Relaxed structures: Zr3Ti3Ge2P

In Zr3Ti3Ge2P, one Ti atom in 9 was replaced by Nb, Mo or W. All runs used one cell of 27 atoms, in which the atoms and the lattice relaxed.

Nb substituting for Ti in Zr3Ti3Ge2P (P-62m), 1 in 9, relaxed in r2SCAN:
27
Lattice="-3.4967 6.0564 3.7442 -3.4871 -6.0508 3.744 6.9837 -0.0054 3.744" pbc="T T T"
Ti -0.834 -1.472 1.871
Ti 1.692 -0.014 1.871
Nb -0.839 1.454 1.87
Zr -2.099 -3.629 3.749
Zr 1.401 -2.426 3.744
Zr -2.788 0.012 3.736
Zr 4.193 0.003 3.749
Zr 1.384 2.42 3.736
Zr -2.097 3.632 3.737
P 0.015 -0.025 3.762
Ge 0.002 -4.034 5.618
Ge -3.481 -1.988 5.615
Ge 3.492 -2.019 5.618
Ti -0.835 -1.453 5.626
Ti 1.676 -0.003 5.626
Ti -0.839 1.453 5.604
Ge -3.493 2.02 5.615
Ge 3.462 2.02 5.615
Ge -0.003 4.035 5.615
Zr 1.397 -2.42 7.493
Zr -2.796 0.01 7.49
P -0.007 0.012 7.491
Zr 1.39 2.427 7.49
Ti -0.841 -1.449 9.352
Ti 1.675 0.003 9.352
Ti -0.841 1.456 9.375
P 0.012 -0.022 11.212

Nb substituting for Ti in Zr3Ti3Ge2P (P-62m), 1 in 9, relaxed in PBEsol:
27
Lattice="-3.4726 6.0146 3.6972 -3.4638 -6.0094 3.6969 6.9361 -0.005 3.6969" pbc="T T T"
Ti -0.831 -1.468 1.848
Ti 1.687 -0.014 1.848
Nb -0.838 1.452 1.847
Zr -2.086 -3.606 3.702
Zr 1.391 -2.409 3.697
Zr -2.767 0.012 3.689
P 0.014 -0.024 3.713
Zr 4.166 0.003 3.702
Zr 1.373 2.403 3.689
Zr -2.083 3.608 3.692
Ge 0.002 -4.006 5.547
Ge -3.458 -1.974 5.544
Ge 3.468 -2.005 5.547
Ti -0.836 1.448 5.533
Ge -3.47 2.005 5.545
Ge 3.438 2.007 5.544
Ge -0.002 4.007 5.545
Ti -0.833 -1.449 5.554
Ti 1.671 -0.003 5.554
Zr 1.387 -2.402 7.399
Zr -2.776 0.009 7.396
P -0.007 0.012 7.397
Zr 1.38 2.409 7.396
Ti -0.838 -1.445 9.235
Ti 1.671 0.004 9.235
Ti -0.838 1.452 9.257
P 0.012 -0.021 11.072

Mo substituting for Ti in Zr3Ti3Ge2P (P-62m), 1 in 9, relaxed in r2SCAN:
27
Lattice="-3.4895 6.0441 3.7293 -3.4817 -6.0399 3.7299 6.9716 -0.0047 3.7299" pbc="T T T"
Ti -0.832 -1.485 1.865
Ti 1.702 -0.022 1.865
Mo -0.835 1.446 1.86
Zr -2.116 -3.625 3.748
Zr 1.395 -2.417 3.725
Zr -2.774 0.021 3.708
P 0.005 -0.008 3.728
Zr 4.197 0.02 3.748
Zr 1.369 2.413 3.708
Zr -2.086 3.614 3.714
P -3.484 6.034 3.729
Ge -0.001 -4.022 5.599
Ge -3.481 -1.998 5.59
Ge 3.483 -2.011 5.599
Ti -0.834 -1.445 5.59
Ti 1.669 0 5.59
Ti -0.839 1.454 5.582
Ge -3.489 2.01 5.595
Ge 3.471 2.016 5.59
Ge 0.004 4.026 5.595
Zr 1.403 -2.43 7.482
Zr -2.795 0.003 7.464
P -0.004 0.007 7.462
Zr 1.395 2.422 7.464
Ti -0.836 -1.445 9.328
Ti 1.669 0.001 9.328
Ti -0.841 1.457 9.34

Mo substituting for Ti in Zr3Ti3Ge2P (P-62m), 1 in 9, relaxed in PBEsol:
27
Lattice="-3.4637 5.9992 3.6857 -3.4578 -5.9962 3.6862 6.9218 -0.0036 3.6862" pbc="T T T"
Ti -0.829 -1.478 1.843
Ti 1.695 -0.021 1.843
Mo -0.832 1.441 1.84
Zr -2.101 -3.599 3.702
Zr 1.385 -2.399 3.681
Zr -2.754 0.02 3.666
P 0.005 -0.008 3.683
Zr 4.168 0.02 3.702
Zr 1.36 2.395 3.666
Zr -2.071 3.587 3.672
P -3.458 5.99 3.688
Ge -0.001 -3.992 5.532
Ge -3.458 -1.985 5.524
Ge 3.458 -1.995 5.532
Ti -0.832 -1.439 5.524
Ti 1.662 0.001 5.524
Ti -0.835 1.447 5.516
Ge -3.464 1.994 5.53
Ge 3.448 2.002 5.524
Ge 0.005 3.997 5.53
Zr 1.392 -2.411 7.393
Zr -2.774 0.002 7.376
P -0.004 0.007 7.374
Zr 1.385 2.403 7.376
Ti -0.832 -1.439 9.219
Ti 1.662 0.002 9.219
Ti -0.837 1.45 9.231

W substituting for Ti in Zr3Ti3Ge2P (P-62m), 1 in 9, relaxed in r2SCAN:
27
Lattice="-3.4866 6.0389 3.731 -3.482 -6.0364 3.7311 6.9687 -0.0027 3.7311" pbc="T T T"
Ti -0.835 -1.478 1.866
Ti 1.697 -0.016 1.866
W -0.832 1.442 1.86
Zr -2.116 -3.623 3.75
Zr 1.394 -2.414 3.726
Zr -2.775 0.019 3.709
P 0.005 -0.009 3.731
Zr 4.196 0.021 3.75
Zr 1.371 2.412 3.709
Zr -2.084 3.609 3.717
P -3.48 6.028 3.729
Ge 0 -4.019 5.599
Ge -3.484 -2.001 5.593
Ge 3.48 -2.01 5.599
Ti -0.837 -1.445 5.591
Ti 1.67 0.003 5.591
Ti -0.84 1.454 5.584
Ge -3.487 2.009 5.598
Ge 3.475 2.017 5.593
Ge 0.004 4.024 5.598
Zr 1.402 -2.429 7.483
Zr -2.795 0.001 7.466
P -0.004 0.006 7.464
Zr 1.396 2.421 7.466
Ti -0.837 -1.444 9.331
Ti 1.669 0.003 9.331
Ti -0.841 1.456 9.343

W substituting for Ti in Zr3Ti3Ge2P (P-62m), 1 in 9, relaxed in PBEsol:
27
Lattice="-3.4612 5.995 3.6888 -3.4574 -5.9929 3.689 6.9187 -0.0023 3.689" pbc="T T T"
Ti -0.831 -1.472 1.845
Ti 1.69 -0.016 1.845
W -0.83 1.438 1.841
Zr -2.1 -3.597 3.706
Zr 1.384 -2.397 3.684
Zr -2.754 0.018 3.669
P 0.007 -0.011 3.688
Zr 4.165 0.02 3.706
Zr 1.362 2.394 3.669
Zr -2.069 3.583 3.677
P -3.453 5.981 3.689
Ge 0 -3.989 5.535
Ge -3.46 -1.985 5.529
Ge 3.455 -1.995 5.535
Ti -0.834 -1.439 5.529
Ti 1.663 0.003 5.529
Ti -0.835 1.447 5.519
Ge -3.462 1.993 5.536
Ge 3.449 2.004 5.529
Ge 0.005 3.995 5.536
Zr 1.391 -2.41 7.396
Zr -2.774 0.001 7.381
P -0.004 0.008 7.38
Zr 1.387 2.403 7.381
Ti -0.834 -1.437 9.226
Ti 1.662 0.004 9.226
Ti -0.837 1.449 9.239
